Relaxed surfaces of Ba5In2O2 (C2/m)

Miller indices refer to the conventional cell with roughly a = 14.6 Å, b = 6.0 Å, c = 7.4 Å, beta = 97.6°. A slab's termination, or an adsorbate's site, needn't be the most stable one. Unless it was free, the lattice is the bulk crystal's, which may come from another functional.

A (010) slab with H added as an adsorbate (15 Ba, 1 H, 6 In and 6 O atoms), relaxed in RPBE with the first 18 atoms held:
28
Lattice="7.5698 0 0 -2.0067 14.4036 0 0 0 21.9915" pbc="T T F"
Ba 4.137 2.322 6.519
Ba 1.426 12.081 6.519
Ba -0.116 4.719 6.656
In 3.841 6.215 6.69
In 1.722 8.189 6.69
Ba 5.679 9.685 6.656
Ba 0 0 6.752
O 6.5 2.446 6.969
O -0.937 11.957 6.969
In 2.627 0.948 9.746
Ba 6.715 2.466 9.746
O 0.078 4.78 9.746
Ba 2.548 4.948 9.746
Ba -1.003 7.202 9.746
Ba 3.015 9.456 9.746
O 5.485 9.624 9.746
Ba -1.152 11.938 9.746
In 2.936 13.455 9.746
O -0.905 11.953 12.478
O 6.566 2.435 12.572
Ba 0.267 0.122 12.774
Ba -0.154 4.738 12.847
In 3.832 6.149 12.825
In 1.783 8.183 12.834
Ba 5.708 9.716 12.818
Ba 4.146 2.203 12.946
Ba 1.434 12.199 13.002
H 2.685 0.184 14.015

A (010) slab with H added as an adsorbate (15 Ba, 1 H, 6 In and 6 O atoms), relaxed in RPBE with the first 18 atoms held:
28
Lattice="7.5698 0 0 -2.0067 14.4036 0 0 0 21.9915" pbc="T T F"
Ba 4.137 2.322 6.519
Ba 1.426 12.081 6.519
Ba -0.116 4.719 6.656
In 3.841 6.215 6.69
In 1.722 8.189 6.69
Ba 5.679 9.685 6.656
Ba 0 0 6.752
O 6.5 2.446 6.969
O -0.937 11.957 6.969
In 2.627 0.948 9.746
Ba 6.715 2.466 9.746
O 0.078 4.78 9.746
Ba 2.548 4.948 9.746
Ba -1.003 7.202 9.746
Ba 3.015 9.456 9.746
O 5.485 9.624 9.746
Ba -1.152 11.938 9.746
In 2.936 13.455 9.746
O 6.523 2.413 12.55
O -0.96 11.991 12.55
Ba 0 0 12.702
Ba -0.148 4.704 12.828
In 3.823 6.21 12.81
In 1.74 8.194 12.81
Ba 5.711 9.699 12.828
Ba 4.119 2.231 12.976
Ba 1.444 12.172 12.976
H 3.785 0 14.255

A (010) slab with OH added as an adsorbate (15 Ba, 1 H, 6 In and 7 O atoms), relaxed in RPBE with the first 18 atoms held:
29
Lattice="7.5698 0 0 -2.0067 14.4036 0 0 0 21.9915" pbc="T T F"
Ba 4.137 2.322 6.519
Ba 1.426 12.081 6.519
Ba -0.116 4.719 6.656
In 3.841 6.215 6.69
In 1.722 8.189 6.69
Ba 5.679 9.685 6.656
Ba 0 0 6.752
O 6.5 2.446 6.969
O -0.937 11.957 6.969
In 2.627 0.948 9.746
Ba 6.715 2.466 9.746
O 0.078 4.78 9.746
Ba 2.548 4.948 9.746
Ba -1.003 7.202 9.746
Ba 3.015 9.456 9.746
O 5.485 9.624 9.746
Ba -1.152 11.938 9.746
In 2.936 13.455 9.746
O -0.886 11.932 12.459
O 6.595 2.41 12.571
Ba 0.305 0.106 12.784
Ba -0.128 4.706 12.844
In 3.832 6.157 12.832
In 1.778 8.183 12.837
Ba 5.729 9.702 12.821
Ba 4.155 2.187 12.946
Ba 1.447 12.2 13.024
O 2.713 0.195 14.13
H 2.67 0.216 15.102

A (010) slab with OH added as an adsorbate (15 Ba, 1 H, 6 In and 7 O atoms), relaxed in RPBE with the first 18 atoms held:
29
Lattice="7.5698 0 0 -2.0067 14.4036 0 0 0 21.9915" pbc="T T F"
Ba 4.137 2.322 6.519
Ba 1.426 12.081 6.519
Ba -0.116 4.719 6.656
In 3.841 6.215 6.69
In 1.722 8.189 6.69
Ba 5.679 9.685 6.656
Ba 0 0 6.752
O 6.5 2.446 6.969
O -0.937 11.957 6.969
In 2.627 0.948 9.746
Ba 6.715 2.466 9.746
O 0.078 4.78 9.746
Ba 2.548 4.948 9.746
Ba -1.003 7.202 9.746
Ba 3.015 9.456 9.746
O 5.485 9.624 9.746
Ba -1.152 11.938 9.746
In 2.936 13.455 9.746
O 6.542 2.41 12.536
O -0.979 11.993 12.536
Ba 0 0 12.698
Ba -0.149 4.695 12.831
In 3.817 6.203 12.833
In 1.746 8.201 12.833
Ba 5.712 9.709 12.831
Ba 4.116 2.203 12.983
Ba 1.447 12.201 12.983
O 3.785 0 14.344
H 3.785 0 15.315

A (010) slab (15 Ba, 6 In and 6 O atoms), relaxed in RPBE with the first 18 atoms held:
27
Lattice="7.5698 0 0 -2.0067 14.4036 0 0 0 21.9915" pbc="T T F"
Ba 4.137 2.322 6.519
Ba 1.426 12.081 6.519
Ba -0.116 4.719 6.656
In 3.841 6.215 6.69
In 1.722 8.189 6.69
Ba 5.679 9.685 6.656
Ba 0 0 6.752
O 6.5 2.446 6.969
O -0.937 11.957 6.969
In 2.627 0.948 9.746
Ba 6.715 2.466 9.746
O 0.078 4.78 9.746
Ba 2.548 4.948 9.746
Ba -1.003 7.202 9.746
Ba 3.015 9.456 9.746
O 5.485 9.624 9.746
Ba -1.152 11.938 9.746
In 2.936 13.455 9.746
O 6.511 2.446 12.513
O -0.933 11.955 12.511
Ba 0.011 0.002 12.734
Ba -0.108 4.718 12.836
In 3.839 6.2 12.806
In 1.739 8.199 12.809
Ba 5.683 9.685 12.834
Ba 4.148 2.315 12.965
Ba 1.43 12.084 12.964

A (010) slab with N added as an adsorbate (15 Ba, 6 In, 1 N and 6 O atoms), relaxed in RPBE with the first 18 atoms held:
28
Lattice="7.5698 0 0 -2.0067 14.4036 0 0 0 21.9915" pbc="T T F"
Ba 4.137 2.322 6.519
Ba 1.426 12.081 6.519
Ba -0.116 4.719 6.656
In 3.841 6.215 6.69
In 1.722 8.189 6.69
Ba 5.679 9.685 6.656
Ba 0 0 6.752
O 6.5 2.446 6.969
O -0.937 11.957 6.969
In 2.627 0.948 9.746
Ba 6.715 2.466 9.746
O 0.078 4.78 9.746
Ba 2.548 4.948 9.746
Ba -1.003 7.202 9.746
Ba 3.015 9.456 9.746
O 5.485 9.624 9.746
Ba -1.152 11.938 9.746
In 2.936 13.455 9.746
O 6.559 2.496 12.41
O -1.056 11.911 12.46
In 1.678 8.046 12.72
In 3.905 6.324 12.797
Ba -0.242 4.678 12.859
Ba 5.796 9.715 12.872
Ba 4.151 1.911 13.047
Ba 1.573 12.136 13.021
Ba 5.285 14.292 13.039
N 2.916 14.094 13.52

A (010) slab with N added as an adsorbate (15 Ba, 6 In, 1 N and 6 O atoms), relaxed in RPBE with the first 18 atoms held:
28
Lattice="7.5698 0 0 -2.0067 14.4036 0 0 0 21.9915" pbc="T T F"
Ba 4.137 2.322 6.519
Ba 1.426 12.081 6.519
Ba -0.116 4.719 6.656
In 3.841 6.215 6.69
In 1.722 8.189 6.69
Ba 5.679 9.685 6.656
Ba 0 0 6.752
O 6.5 2.446 6.969
O -0.937 11.957 6.969
In 2.627 0.948 9.746
Ba 6.715 2.466 9.746
O 0.078 4.78 9.746
Ba 2.548 4.948 9.746
Ba -1.003 7.202 9.746
Ba 3.015 9.456 9.746
O 5.485 9.624 9.746
Ba -1.152 11.938 9.746
In 2.936 13.455 9.746
N 1.033 9.476 11.948
O 6.499 2.422 12.512
O -0.937 12.054 12.507
Ba 6.116 9.587 12.65
In 2.13 7.897 12.842
Ba 1.509 11.835 12.819
Ba -1.942 14.309 12.808
Ba -0.014 4.552 12.923
In 4.171 5.97 12.889
Ba 4.17 2.187 12.975
